Relaxed crystal structures

Zn3Te2Se (Cc), relaxed in r2SCANh:
{"group": "Cc", "cell": {"a": 7.302, "b": 12.649, "c": 7.298, "beta": 109.39}, "sites": [["Zn", "4a", 0, 0.0751, 0], ["Zn", "4a", 0.0045, 0.2399, 0.5183], ["Zn", "4a", 0.0269, 0.4165, 0.0193], ["Te", "4a", 0.3848, 0.0845, 0.1371], ["Te", "4a", 0.3854, 0.2529, 0.637], ["Se", "4a", 0.3855, 0.4198, 0.138]]}
